Relaxed surfaces of Pm4Si3 (I-43d)

Miller indices refer to the conventional cell with roughly a = 9.0 Å. A slab's termination, or an adsorbate's site, needn't be the most stable one. Unless it was free, the lattice is the bulk crystal's, which may come from another functional.

A (100) slab with Pm6Si beyond the crystal's formula (22 Pm and 13 Si atoms), relaxed in r2SCAN:
35
Lattice="9.0493 0 0 0 9.0493 0 0 0 27.9751" pbc="T T F"
Pm 0.057 2.224 8.455
Pm 1.76 5.952 9.223
Pm 7.42 7.544 9.222
Si 4.589 6.75 9.688
Pm 4.009 0.519 9.994
Pm 5.168 3.931 9.997
Si 6.972 1.33 10.266
Si 2.201 3.116 10.258
Pm 0.696 0.554 11.421
Pm 8.48 3.899 11.42
Si 0.066 6.751 11.624
Pm 2.94 6.254 12.345
Pm 6.241 7.257 12.341
Si 3.517 0.035 12.813
Si 5.661 4.425 12.813
Pm 6.242 1.58 13.305
Pm 2.934 2.879 13.301
Si 0.064 2.229 13.987
Pm 8.465 5.1 14.669
Pm 0.714 8.408 14.671
Si 2.259 5.683 15.161
Si 6.919 7.826 15.16
Pm 5.091 5.105 15.63
Pm 4.088 8.405 15.63
Si 4.59 2.23 16.349
Pm 7.442 1.597 16.554
Pm 1.738 2.863 16.553
Si 0.958 0.091 17.712
Si 8.222 4.369 17.711
Pm 1.771 6.176 17.978
Pm 7.409 7.334 17.978
Si 4.59 6.755 18.285
Pm 3.794 0.536 18.751
Pm 5.386 3.925 18.751
Pm 0.066 2.231 19.519

A (100) slab with Pm10Si2 beyond the crystal's formula (50 Pm and 32 Si atoms), relaxed in r2SCAN:
82
Lattice="9.0493 0 0 0 18.0986 0 0 0 30.2374" pbc="T T F"
Pm 2.222 13.58 8.518
Pm 4.034 0.792 9.083
Pm 0.404 8.259 9.084
Pm 3.915 9.996 9.151
Pm 0.523 17.155 9.151
Si 6.792 -0.001 9.644
Si 6.695 9.052 9.644
Pm 7.359 11.858 10.032
Pm 6.129 15.292 10.033
Pm 7.3 2.829 10.113
Pm 6.188 6.223 10.114
Si 4.379 12.705 10.334
Si 0.06 14.446 10.333
Si 4.477 3.474 10.439
Si 9.01 5.578 10.441
Pm 1.603 2.965 11.265
Pm 2.835 6.086 11.267
Si 2.193 0.083 11.429
Si 2.246 8.968 11.427
Pm 1.617 11.873 11.452
Pm 2.821 15.277 11.455
Pm 5.041 0.582 12.281
Pm 8.447 8.469 12.281
Pm 5.08 9.559 12.291
Pm 8.408 17.59 12.291
Si 7.838 11.318 12.825
Si 5.65 15.831 12.826
Si 7.861 2.311 12.899
Si 5.626 6.74 12.9
Pm 5.088 3.886 13.443
Pm 8.4 5.165 13.443
Pm 5.1 12.958 13.404
Pm 8.388 14.191 13.403
Si 2.219 4.525 13.902
Si 2.219 13.574 14.058
Pm 1.632 1.673 14.514
Pm 2.807 7.376 14.516
Pm 1.627 10.719 14.612
Pm 2.813 16.428 14.614
Si 4.482 1.138 15.119
Si 9.007 7.911 15.118
Si 4.482 10.195 15.119
Si 9.007 16.953 15.118
Pm 7.338 10.72 15.623
Pm 6.151 16.429 15.625
Pm 7.332 1.673 15.722
Pm 6.157 7.376 15.723
Si 6.744 13.574 16.179
Si 6.744 4.524 16.336
Pm 3.876 3.884 16.794
Pm 0.563 5.164 16.795
Pm 3.863 12.956 16.834
Pm 0.575 14.19 16.833
Si 1.102 2.309 17.338
Si 3.337 6.738 17.338
Si 1.125 11.316 17.411
Si 3.314 15.83 17.413
Pm 3.883 9.558 17.946
Pm 0.555 17.589 17.946
Pm 3.923 0.58 17.956
Pm 0.516 8.468 17.956
Si 6.77 0.081 18.81
Si 6.718 8.966 18.809
Pm 7.346 11.871 18.783
Pm 6.142 15.274 18.786
Pm 7.36 2.963 18.971
Pm 6.128 6.085 18.973
Si 4.485 3.471 19.797
Si 9.002 5.576 19.798
Si 4.585 12.702 19.904
Si 8.903 14.443 19.904
Pm 1.663 2.827 20.123
Pm 2.775 6.22 20.124
Pm 1.604 11.856 20.205
Pm 2.834 15.29 20.205
Si 2.268 9.05 20.593
Si 2.17 18.096 20.594
Pm 5.048 9.993 21.086
Pm 8.44 17.151 21.087
Pm 4.929 0.79 21.153
Pm 8.558 8.258 21.154
Pm 6.747 13.568 21.719

A (100) slab with Pm4Si beyond the crystal's formula (20 Pm and 13 Si atoms), relaxed in r2SCAN:
33
Lattice="9.0493 0 0 0 9.0493 0 0 0 25.6082" pbc="T T F"
Pm 0.996 0.426 7.838
Pm 8.053 4.098 7.838
Si 0 6.787 8.441
Pm 2.823 6.199 8.932
Pm 6.226 7.375 8.932
Si 3.545 0.002 9.26
Si 5.505 4.523 9.26
Si 0 2.262 10.004
Pm 6.122 1.689 10.152
Pm 2.927 2.836 10.152
Pm 8.522 5.067 11.061
Pm 0.527 8.507 11.061
Si 2.301 5.654 11.715
Si 6.748 7.92 11.715
Pm 5.182 5.11 12.2
Pm 3.867 8.464 12.2
Si 4.525 2.262 12.804
Pm 7.372 1.605 13.409
Pm 1.677 2.92 13.409
Si 1.133 0.039 13.893
Si 7.916 4.486 13.893
Pm 1.72 6.26 14.547
Pm 7.329 7.314 14.547
Pm 3.951 0.665 15.456
Pm 5.098 3.86 15.456
Si 4.525 6.787 15.605
Si 6.785 1.282 16.348
Si 2.264 3.242 16.348
Pm 0.588 0.561 16.677
Pm 8.461 3.964 16.677
Si 0 6.787 17.167
Pm 2.688 5.791 17.77
Pm 6.361 7.783 17.77

A (100) slab with Pm6Si beyond the crystal's formula (50 Pm and 34 Si atoms), relaxed in r2SCAN:
84
Lattice="9.0493 0 0 0 18.0986 0 0 0 30.2374" pbc="T T F"
Pm 2.204 13.679 8.438
Si 1.086 11.083 8.487
Pm 0.347 8.366 9.021
Pm 4.039 0.805 9.097
Pm 3.805 10.122 9.057
Pm 0.532 17.283 9.141
Si 6.621 9.056 9.644
Si 6.801 0.051 9.658
Pm 7.434 11.869 9.875
Pm 6.155 15.352 10.041
Pm 7.294 2.874 10.127
Pm 6.177 6.235 10.113
Si 4.414 12.779 10.317
Si 4.47 3.502 10.446
Si 0.062 14.593 10.367
Si 8.992 5.575 10.477
Pm 1.598 2.985 11.252
Pm 2.791 6.113 11.292
Si 2.209 0.119 11.443
Pm 1.605 11.874 11.363
Pm 2.847 15.313 11.447
Si 2.242 8.98 11.522
Pm 5.065 9.558 12.242
Pm 5.071 0.595 12.304
Pm 8.426 8.459 12.274
Pm 8.44 17.576 12.303
Si 7.846 11.334 12.76
Si 7.864 2.305 12.901
Si 5.638 6.747 12.907
Si 5.659 15.849 12.852
Pm 5.083 3.896 13.443
Pm 5.106 12.967 13.36
Pm 8.423 14.192 13.413
Pm 8.398 5.164 13.453
Si 2.22 4.517 13.91
Si 2.242 13.574 14.058
Pm 1.651 1.658 14.506
Pm 2.83 7.367 14.513
Pm 1.663 10.701 14.573
Pm 2.845 16.402 14.681
Si 4.492 1.135 15.134
Si 9.017 7.914 15.103
Si 4.511 10.2 15.102
Si 9.035 16.948 15.136
Pm 7.369 10.746 15.557
Pm 7.355 1.683 15.724
Pm 6.176 7.392 15.731
Pm 6.187 16.447 15.664
Si 6.767 13.573 16.18
Si 6.745 4.532 16.327
Pm 3.874 3.885 16.784
Pm 0.558 5.153 16.794
Pm 3.899 12.956 16.824
Pm 0.581 14.181 16.878
Si 1.114 2.302 17.33
Si 3.339 6.744 17.336
Si 1.134 11.299 17.385
Si 3.321 15.814 17.478
Pm 0.546 8.455 17.933
Pm 3.915 9.572 17.935
Pm 3.901 0.59 17.963
Pm 0.54 17.59 17.995
Si 6.767 0.069 18.716
Si 6.733 8.931 18.794
Pm 7.372 11.835 18.79
Pm 7.316 2.936 18.945
Pm 6.129 15.273 18.874
Pm 6.123 6.065 18.985
Si 4.468 3.474 19.76
Si 8.995 5.548 19.791
Si 4.586 12.555 19.87
Si 8.939 14.369 19.92
Pm 1.653 2.815 20.124
Pm 2.77 6.176 20.11
Pm 1.631 11.796 20.196
Pm 2.91 15.279 20.362
Si 2.276 8.999 20.579
Si 2.097 18.092 20.593
Pm 8.564 8.245 21.141
Pm 5.057 9.865 21.096
Pm 4.872 0.683 21.217
Pm 8.329 17.026 21.18
Pm 6.728 13.468 21.799
Si 5.611 16.065 21.75

A (100) slab with Pm6 beyond the crystal's formula (54 Pm and 36 Si atoms), relaxed in r2SCAN:
90
Lattice="9.0493 0 0 0 18.0986 0 0 0 30.2374" pbc="T T F"
Pm 1.718 10.639 7.846
Pm 2.781 7.42 7.878
Si 0.072 8.268 8.31
Si 4.43 9.802 8.292
Pm 2.253 0.022 8.469
Pm 6.303 7.336 9.012
Pm 7.246 10.746 8.996
Pm 7.633 1.69 9.145
Pm 5.914 16.427 9.129
Si 6.714 13.657 9.644
Si 6.831 4.446 9.691
Pm 4.033 3.838 10.038
Pm 0.582 5.117 10.049
Pm 3.914 12.983 9.982
Pm 0.464 14.258 9.968
Si 1.358 2.13 10.329
Si 3.135 15.98 10.292
Si 1.131 11.433 10.509
Si 3.365 6.661 10.552
Pm 0.601 8.503 11.196
Pm 3.904 9.602 11.178
Pm 0.589 17.492 11.442
Si 6.772 0.006 11.509
Pm 3.899 0.595 11.469
Si 6.774 9.044 11.591
Pm 7.344 11.915 12.234
Pm 7.315 2.852 12.34
Pm 6.204 6.181 12.277
Pm 6.23 15.248 12.298
Si 4.485 12.487 12.793
Si 0.011 14.706 12.832
Si 4.485 3.387 12.907
Si 0.011 5.605 12.867
Pm 1.645 11.939 13.398
Pm 2.878 15.228 13.398
Pm 1.62 2.862 13.457
Pm 2.853 6.161 13.453
Si 2.246 9.059 13.939
Si 2.251 18.083 14.053
Pm 8.445 8.46 14.519
Pm 5.094 9.625 14.501
Pm 5.109 0.603 14.63
Pm 8.445 17.508 14.61
Si 5.635 6.787 15.119
Si 7.926 11.316 15.075
Si 5.605 15.836 15.119
Si 7.926 2.258 15.162
Pm 5.109 12.97 15.607
Pm 8.445 14.164 15.628
Pm 5.094 3.949 15.737
Pm 8.445 5.114 15.719
Si 2.251 13.59 16.184
Si 2.246 4.515 16.298
Pm 1.645 1.635 16.839
Pm 2.853 7.413 16.784
Pm 1.62 10.712 16.781
Pm 2.878 16.444 16.84
Si 4.485 10.187 17.331
Si 4.485 1.087 17.444
Si 0.011 7.969 17.37
Si 0.011 16.966 17.406
Pm 7.315 10.722 17.897
Pm 6.23 16.425 17.939
Pm 7.344 1.659 18.004
Pm 6.204 7.393 17.961
Si 6.774 4.53 18.646
Si 6.772 13.568 18.728
Pm 3.899 12.979 18.768
Pm 0.589 14.181 18.795
Pm 0.601 5.071 19.041
Pm 3.904 3.972 19.059
Si 1.131 2.141 19.729
Si 3.365 6.913 19.685
Si 1.358 11.444 19.909
Si 3.135 15.692 19.945
Pm 0.582 8.457 20.188
Pm 4.033 9.736 20.2
Pm 3.914 0.591 20.255
Pm 0.464 17.414 20.27
Si 6.831 9.128 20.546
Si 6.714 18.016 20.594
Pm 7.633 11.884 21.092
Pm 5.914 15.245 21.108
Pm 7.246 2.828 21.242
Pm 6.303 6.238 21.225
Pm 2.253 13.552 21.768
Si 4.43 3.772 21.945
Si 0.072 5.306 21.927
Pm 1.718 2.935 22.391
Pm 2.781 6.154 22.36

A (100) slab with Pm4 beyond the crystal's formula (52 Pm and 36 Si atoms), relaxed in r2SCAN:
88
Lattice="9.0493 0 0 0 18.0986 0 0 0 30.2374" pbc="T T F"
Pm 3.994 0.656 7.89
Pm 5.051 3.873 7.902
Si 6.705 1.49 8.338
Si 2.344 3.036 8.35
Pm 1.101 9.426 8.907
Pm 7.951 13.191 8.903
Pm 0.488 0.575 9.049
Pm 8.56 3.945 9.047
Si 0.016 6.864 9.638
Si 9.031 15.754 9.644
Pm 2.817 6.113 10.044
Pm 6.224 16.503 10.001
Pm 6.255 7.396 10.101
Pm 2.798 15.228 10.053
Si 3.567 9.032 10.448
Si 5.479 13.583 10.428
Si 5.639 4.611 10.587
Si 3.406 18.012 10.575
Si -0.001 11.312 10.908
Pm 6.179 1.707 11.227
Pm 2.874 2.807 11.243
Pm 6.113 10.762 11.344
Pm 2.937 11.858 11.321
Si 0.001 2.258 11.648
Pm 0.564 8.573 12.205
Pm 8.478 14.053 12.202
Pm 8.485 5.147 12.292
Pm 0.576 17.472 12.287
Si 2.261 14.633 12.845
Si 6.76 16.925 12.825
Si 2.28 5.693 12.869
Si 6.8 7.995 12.89
Pm 3.905 8.44 13.449
Pm 5.145 14.18 13.419
Pm 3.925 17.476 13.446
Pm 5.126 5.145 13.47
Si 4.521 2.252 13.978
Si 4.529 11.32 13.951
Pm 7.382 1.681 14.52
Pm 1.659 2.829 14.542
Pm 7.365 10.7 14.631
Pm 1.697 11.94 14.607
Si 7.9 4.525 15.119
Si 1.141 9.094 15.087
Si 7.919 13.574 15.119
Si 1.141 18.054 15.15
Pm 1.697 15.208 15.63
Pm 7.365 16.448 15.607
Pm 1.659 6.22 15.696
Pm 7.382 7.368 15.717
Si 4.521 6.798 16.259
Si 4.529 15.828 16.287
Pm 3.905 0.609 16.788
Pm 5.126 3.904 16.767
Pm 3.925 9.672 16.792
Pm 5.145 12.968 16.819
Si 6.8 1.054 17.348
Si 2.28 3.356 17.368
Si 6.76 10.223 17.413
Si 2.261 12.515 17.392
Pm 8.485 3.902 17.945
Pm 0.564 0.476 18.032
Pm 0.576 9.676 17.951
Pm 8.478 13.095 18.035
Si 0.001 6.791 18.59
Pm 2.937 15.289 18.916
Pm 6.113 16.386 18.893
Pm 2.874 6.242 18.995
Pm 6.179 7.342 19.011
Si -0.001 15.836 19.33
Si 5.639 4.439 19.651
Si 3.406 9.136 19.662
Si 3.567 0.017 19.79
Si 5.479 13.565 19.81
Pm 6.255 1.653 20.137
Pm 2.817 2.937 20.193
Pm 6.224 10.645 20.236
Pm 2.798 11.919 20.184
Si 0.016 2.186 20.599
Si 9.031 11.393 20.593
Pm 8.56 5.104 21.191
Pm 0.488 8.474 21.188
Pm 7.951 13.957 21.335
Pm 1.101 17.722 21.33
Si 2.344 6.013 21.887
Si 6.705 7.559 21.899
Pm 5.051 5.177 22.335
Pm 3.994 8.394 22.348

A (100) slab with Pm4 beyond the crystal's formula (44 Pm and 30 Si atoms), relaxed in r2SCAN:
74
Lattice="9.0493 0 0 0 18.0986 0 0 0 27.8705" pbc="T T F"
Pm 4.112 1.035 7.858
Pm 0.413 17.063 7.858
Si 6.787 0 8.424
Pm 7.39 2.807 8.933
Pm 6.277 6.124 8.946
Pm 7.297 11.974 8.946
Pm 6.184 15.292 8.933
Si 4.541 3.62 9.265
Si 9.033 14.478 9.265
Si 8.988 5.391 9.412
Si 4.585 12.707 9.412
Si 2.262 0 9.971
Pm 2.774 6.211 10.088
Pm 1.751 11.888 10.088
Pm 1.685 2.953 10.18
Pm 2.84 15.146 10.18
Si 2.262 9.049 10.754
Pm 8.504 8.417 11.021
Pm 5.07 9.682 11.021
Pm 5.067 0.556 11.094
Pm 8.507 17.542 11.094
Si 5.656 6.816 11.619
Si 7.918 11.283 11.619
Si 7.914 2.245 11.702
Si 5.66 15.854 11.702
Pm 5.115 3.938 12.244
Pm 8.459 14.16 12.244
Pm 8.416 5.123 12.298
Pm 5.158 12.976 12.298
Si 2.256 4.524 12.761
Si 2.268 13.574 12.761
Pm 1.623 1.672 13.424
Pm 2.817 7.4 13.359
Pm 1.708 10.698 13.359
Pm 2.901 16.427 13.424
Si 4.467 1.133 13.93
Si 8.992 7.917 13.94
Si 4.582 10.182 13.94
Si 0.058 16.966 13.93
Pm 6.148 7.377 14.446
Pm 7.426 10.721 14.446
Pm 7.341 1.649 14.511
Pm 6.233 16.449 14.511
Si 6.781 4.525 15.109
Si 6.793 13.574 15.109
Pm 3.892 3.926 15.573
Pm 0.59 5.111 15.626
Pm 3.934 12.987 15.626
Pm 0.633 14.172 15.573
Si 3.389 6.804 16.168
Si 1.136 11.294 16.168
Si 1.132 2.233 16.251
Si 3.393 15.865 16.251
Pm 3.979 0.632 16.85
Pm 0.543 8.493 16.777
Pm 3.982 9.606 16.777
Pm 0.545 17.466 16.85
Si 6.787 0 17.116
Pm 6.209 6.096 17.691
Pm 7.365 12.002 17.691
Pm 7.298 2.839 17.783
Pm 6.276 15.26 17.783
Si 6.787 9.049 17.899
Si 4.464 3.658 18.458
Si 0.061 14.44 18.458
Si 0.016 5.429 18.606
Si 4.508 12.67 18.606
Pm 1.752 2.925 18.924
Pm 2.865 6.242 18.937
Pm 1.659 11.856 18.937
Pm 2.773 15.174 18.924
Si 2.262 9.049 19.446
Pm 8.637 8.014 20.012
Pm 4.937 10.085 20.012

A (100) slab with Pm14Si beyond the crystal's formula (42 Pm and 22 Si atoms), relaxed in r2SCAN:
64
Lattice="9.0493 0 0 0 18.0986 0 0 0 27.8705" pbc="T T F"
Pm 1.22 17.38 8.201
Pm 7.465 1.6 8.476
Pm 6.633 16.359 8.488
Si 0.076 14.868 9.267
Pm 7.011 4.788 9.507
Pm 6.571 13.29 9.461
Pm 1.364 2.743 10.165
Pm 1.311 11.955 10.23
Pm 2.949 6.273 10.301
Pm 2.962 15.207 10.273
Si 2.198 9.081 10.816
Si 2.224 18.087 10.836
Pm 5.041 0.505 10.993
Pm 5.014 9.634 11.085
Pm 8.428 17.584 11.139
Pm 8.465 8.466 11.169
Si 7.633 2.46 11.293
Si 5.805 15.657 11.327
Si 5.803 6.715 11.375
Si 7.624 11.347 11.38
Pm 8.434 14.252 12.23
Pm 5.096 3.888 12.338
Pm 8.454 5.165 12.535
Pm 5.032 12.929 12.518
Si 2.246 4.538 12.68
Si 2.181 13.564 12.754
Pm 1.714 1.65 13.463
Pm 2.861 7.38 13.518
Pm 1.675 10.697 13.504
Pm 2.828 16.448 13.504
Si 4.541 1.052 13.872
Si 4.523 10.122 13.9
Si 0.016 7.998 13.998
Si 9.047 17.026 13.971
Pm 7.385 1.669 14.352
Pm 6.239 7.399 14.408
Pm 7.353 10.7 14.367
Pm 6.2 16.451 14.367
Si 6.706 13.584 15.117
Si 6.771 4.511 15.191
Pm 3.929 3.885 15.336
Pm 0.508 14.219 15.352
Pm 0.572 5.161 15.533
Pm 3.909 12.896 15.641
Si 1.278 2.334 16.496
Si 1.28 11.491 16.543
Si 3.099 15.8 16.491
Si 3.108 6.589 16.578
Pm 3.941 0.583 16.702
Pm 3.903 9.564 16.731
Pm 0.489 17.514 16.786
Pm 0.516 8.544 16.877
Si 6.749 9.061 17.035
Si 6.723 18.066 17.054
Pm 7.474 2.777 17.569
Pm 7.486 11.94 17.598
Pm 5.835 15.193 17.64
Pm 5.889 6.307 17.705
Pm 2.486 4.261 18.364
Pm 2.047 13.858 18.409
Si 4.6 12.28 18.603
Pm 2.941 7.45 19.394
Pm 2.108 10.789 19.382
Pm 5.745 9.768 19.67

A (100) slab with Pm6Si2 beyond the crystal's formula (38 Pm and 26 Si atoms), relaxed in r2SCAN:
64
Lattice="9.0493 0 0 0 18.0986 0 0 0 25.7127" pbc="T T F"
Pm 2.762 7.486 7.86
Pm 1.686 10.679 7.871
Pm 2.21 0.003 8.338
Si 0.046 8.303 8.33
Si 4.4 9.868 8.334
Si 4.794 1.069 8.41
Pm 6.274 7.358 9.047
Pm 7.502 1.744 9.121
Pm 7.226 10.77 9.057
Pm 5.848 16.488 9.075
Si 6.7 13.658 9.707
Pm 4.028 3.814 9.849
Si 6.833 4.508 9.753
Pm 0.568 5.138 10.035
Pm 3.909 12.981 10.017
Pm 0.441 14.221 10.059
Si 1.296 2.15 10.292
Si 3.082 15.939 10.263
Si 3.353 6.677 10.513
Si 1.117 11.41 10.552
Pm 0.572 8.499 11.205
Pm 3.887 9.589 11.209
Pm 3.973 0.654 11.257
Pm 0.589 17.522 11.373
Si 6.76 9.055 11.673
Si 6.788 18.096 11.662
Pm 6.172 6.151 12.294
Pm 7.347 11.951 12.321
Pm 7.393 2.855 12.43
Pm 6.242 15.245 12.388
Si 4.531 3.391 12.793
Si 4.502 12.526 12.844
Si 9.026 5.573 12.868
Si 0.007 14.708 12.919
Pm 1.718 2.854 13.325
Pm 2.868 15.244 13.282
Pm 2.822 6.147 13.392
Pm 1.647 11.948 13.419
Si 2.235 9.043 14.04
Si 2.264 0.003 14.051
Pm 5.113 0.577 14.34
Pm 8.412 8.51 14.503
Pm 5.096 9.599 14.508
Pm 8.498 17.445 14.456
Si 5.642 6.688 15.161
Si 7.878 11.421 15.2
Si 7.607 2.16 15.45
Si 5.82 15.948 15.421
Pm 4.966 3.878 15.654
Pm 8.434 5.117 15.696
Pm 5.093 12.96 15.678
Pm 8.552 14.285 15.864
Si 2.176 4.44 16.006
Si 2.308 13.59 15.96
Pm 1.323 1.611 16.638
Pm 2.977 16.355 16.591
Pm 2.701 7.329 16.656
Pm 1.75 10.741 16.666
Si 0.269 17.029 17.303
Si 8.925 8.231 17.379
Si 4.57 9.796 17.383
Pm 6.735 18.095 17.374
Pm 6.211 7.42 17.842
Pm 7.287 10.613 17.853

A (100) slab with Pm2 beyond the crystal's formula (50 Pm and 36 Si atoms), relaxed in r2SCAN:
86
Lattice="9.0493 0 0 0 18.0986 0 0 0 30.2374" pbc="T T F"
Pm 0.04 2.263 8.37
Si 7.924 4.887 8.541
Si 1.203 17.737 8.54
Pm 7.195 7.578 9.026
Pm 1.932 15.046 9.026
Pm 1.607 5.811 9.059
Pm 7.519 16.814 9.057
Si 4.431 6.836 9.659
Si 4.696 15.788 9.658
Pm 3.88 0.507 9.876
Pm 5.247 4.019 9.877
Pm 3.998 9.645 10.127
Pm 5.128 12.979 10.126
Si 6.884 1.335 10.354
Si 2.243 3.191 10.355
Si 6.814 10.312 10.488
Si 2.312 12.313 10.489
Pm 0.612 9.753 11.303
Pm 8.514 12.87 11.303
Pm 0.657 0.514 11.376
Pm 8.47 4.012 11.376
Si 0.047 6.908 11.534
Si 0.03 15.716 11.532
Pm 2.859 6.269 12.243
Pm 6.268 16.354 12.242
Pm 6.221 7.385 12.296
Pm 2.906 15.238 12.295
Si 3.47 0.001 12.788
Si 5.657 4.524 12.789
Si 3.457 9.089 12.909
Si 5.669 13.535 12.908
Pm 6.233 1.656 13.37
Pm 2.895 2.869 13.37
Pm 6.218 10.684 13.457
Pm 2.908 11.94 13.457
Si 0.039 11.312 13.929
Si 0.039 2.263 14.064
Pm 0.634 8.452 14.513
Pm 8.493 14.171 14.512
Pm 8.498 5.11 14.643
Pm 0.629 17.514 14.642
Si 2.301 5.639 15.119
Si 6.826 7.924 15.119
Si 2.301 14.7 15.118
Si 6.826 16.984 15.118
Pm 5.153 5.109 15.596
Pm 3.974 17.514 15.595
Pm 3.969 8.452 15.725
Pm 5.158 14.171 15.725
Si 4.564 2.262 16.173
Si 4.563 11.312 16.308
Pm 7.433 10.683 16.781
Pm 1.694 11.939 16.781
Pm 7.419 1.656 16.868
Pm 1.708 2.869 16.868
Si 1.144 9.088 17.329
Si 7.982 13.535 17.329
Si 1.132 0.001 17.449
Si 7.995 4.523 17.45
Pm 7.431 7.385 17.943
Pm 1.696 15.238 17.941
Pm 1.744 6.269 17.995
Pm 7.383 16.354 17.994
Si 4.555 6.907 18.705
Si 4.572 15.715 18.704
Pm 3.945 0.513 18.862
Pm 5.181 4.011 18.862
Pm 3.989 9.753 18.935
Pm 5.137 12.87 18.935
Si 6.837 10.311 19.749
Si 2.29 12.312 19.749
Si 6.768 1.333 19.883
Si 2.359 3.19 19.883
Pm 0.603 9.644 20.111
Pm 8.523 12.978 20.11
Pm 0.722 0.505 20.36
Pm 8.405 4.018 20.361
Si 0.171 6.835 20.58
Si 8.955 15.787 20.579
Pm 2.995 5.809 21.18
Pm 6.456 7.577 21.211
Pm 2.67 15.045 21.211
Pm 6.132 16.812 21.178
Si 5.728 4.886 21.697
Si 3.399 17.736 21.696
Pm 4.564 2.261 21.868

A (100) slab with Pm4Si2 beyond the crystal's formula (20 Pm and 14 Si atoms), relaxed in r2SCAN:
34
Lattice="9.0493 0 0 0 9.0493 0 0 0 25.7127" pbc="T T F"
Pm 7.39 1.765 7.871
Pm 1.659 2.759 7.871
Si 0.741 0.085 8.322
Si 8.308 4.44 8.322
Pm 1.673 6.296 9.023
Pm 7.376 7.278 9.023
Si 4.525 6.787 9.657
Pm 3.877 0.54 10
Pm 5.172 3.985 10
Si 6.71 1.157 10.559
Si 2.34 3.368 10.559
Pm 0.54 0.61 11.209
Pm 8.509 3.915 11.209
Si 0 6.787 11.656
Pm 2.883 6.196 12.291
Pm 6.166 7.378 12.291
Si 3.366 0 12.856
Si 5.683 4.525 12.856
Pm 6.166 1.672 13.421
Pm 2.883 2.853 13.421
Si 0 2.262 14.056
Pm 8.509 5.134 14.504
Pm 0.54 8.44 14.504
Si 2.34 5.682 15.154
Si 6.71 7.892 15.154
Pm 5.172 5.065 15.713
Pm 3.877 8.509 15.713
Si 4.525 2.262 16.056
Pm 7.376 1.771 16.69
Pm 1.673 2.753 16.69
Si 8.308 4.61 17.391
Si 0.741 8.964 17.391
Pm 1.659 6.29 17.842
Pm 7.39 7.284 17.842

A (100) slab with Pm6Si2 beyond the crystal's formula (46 Pm and 32 Si atoms), relaxed in r2SCAN:
78
Lattice="9.0493 0 0 0 18.0986 0 0 0 27.8705" pbc="T T F"
Pm 0.41 17.125 7.831
Pm 4.113 1.066 7.852
Pm 3.874 10.126 8.067
Si 6.782 0.056 8.448
Si 6.444 9.093 8.494
Pm 7.249 11.893 8.848
Pm 6.309 6.213 8.928
Pm 6.156 15.354 8.941
Pm 7.373 2.873 8.985
Si 4.463 12.747 9.229
Si 4.525 3.623 9.26
Si 8.994 14.597 9.279
Si 0.009 5.456 9.413
Si 2.269 0.05 9.958
Pm 1.672 2.984 10.149
Pm 2.855 6.215 10.079
Pm 1.638 12.083 10.223
Pm 2.788 15.222 10.204
Si 2.42 9.179 10.495
Pm 8.63 8.512 10.735
Pm 8.517 17.576 11.042
Pm 5.053 0.563 11.141
Pm 5.256 9.54 11.222
Si 7.93 11.322 11.592
Si 7.909 2.275 11.736
Si 5.648 6.701 11.709
Si 5.639 15.847 11.719
Pm 5.125 12.954 12.21
Pm 5.134 3.87 12.259
Pm 8.448 5.183 12.294
Pm 8.422 14.214 12.272
Si 2.285 4.525 12.733
Si 2.265 13.573 12.809
Pm 2.847 7.383 13.329
Pm 1.731 10.671 13.344
Pm 1.665 1.687 13.377
Pm 2.932 16.392 13.48
Si 9.025 7.96 13.834
Si 0.06 16.927 13.856
Si 4.5 1.089 14.037
Si 4.584 10.221 14.014
Pm 7.457 10.756 14.39
Pm 7.372 1.667 14.541
Pm 6.19 7.362 14.493
Pm 6.255 16.476 14.526
Si 6.809 4.525 15.137
Si 6.79 13.575 15.061
Pm 3.923 3.866 15.576
Pm 0.609 5.179 15.612
Pm 3.898 12.934 15.598
Pm 0.6 14.194 15.661
Si 3.384 6.775 16.135
Si 1.123 2.348 16.161
Si 1.114 11.301 16.151
Si 3.405 15.826 16.279
Pm 0.731 17.608 16.649
Pm 0.528 8.486 16.729
Pm 3.992 9.572 16.829
Pm 4.105 0.538 17.136
Si 6.945 17.969 17.376
Pm 6.162 15.065 17.648
Pm 6.197 6.065 17.722
Pm 7.313 11.926 17.667
Pm 7.38 2.834 17.791
Si 6.794 8.999 17.913
Si 4.534 3.593 18.458
Si 0 5.427 18.61
Si 4.469 12.551 18.591
Si 8.987 14.401 18.642
Pm 1.784 2.836 18.942
Pm 2.848 6.177 18.886
Pm 1.631 11.793 18.93
Pm 2.724 15.255 19.022
Si 2.257 8.993 19.423
Si 1.919 18.054 19.376
Pm 8.398 17.022 19.803
Pm 8.638 7.984 20.018
Pm 4.934 10.023 20.04

A (100) slab (24 Pm and 18 Si atoms), relaxed in r2SCAN:
42
Lattice="9.0493 0 0 0 9.0493 0 0 0 29.0539" pbc="T T F"
Pm 1.323 8.803 7.884
Pm 7.977 3.871 8.495
Si 0.143 6.431 8.975
Si 8.332 1.076 9.224
Pm 6.434 7.508 9.407
Pm 2.961 6.181 9.602
Si 5.486 4.591 9.831
Si 3.41 9.047 9.877
Pm 2.51 2.823 10.514
Pm 5.844 1.722 10.756
Si 8.733 2.385 11.214
Pm 0.472 8.546 11.544
Pm 8.385 5.223 11.73
Si 6.685 7.906 12.248
Si 2.193 5.645 12.304
Pm 5.045 5.107 12.812
Pm 3.782 8.44 12.874
Si 4.409 2.269 13.396
Pm 1.565 2.845 13.901
Pm 7.27 1.676 13.968
Si 1.036 0 14.527
Si 7.83 4.525 14.527
Pm 7.27 7.374 15.086
Pm 1.565 6.204 15.153
Si 4.409 6.781 15.658
Pm 3.782 0.609 16.18
Pm 5.045 3.942 16.242
Si 2.193 3.405 16.75
Si 6.685 1.144 16.806
Pm 8.385 3.826 17.324
Pm 0.472 0.503 17.51
Si 8.733 6.664 17.84
Pm 5.844 7.328 18.298
Pm 2.51 6.226 18.54
Si 3.41 0.002 19.176
Si 5.486 4.458 19.223
Pm 2.961 2.869 19.451
Pm 6.434 1.541 19.647
Si 8.332 7.973 19.83
Si 0.143 2.618 20.079
Pm 7.977 5.178 20.559
Pm 1.323 0.247 21.17
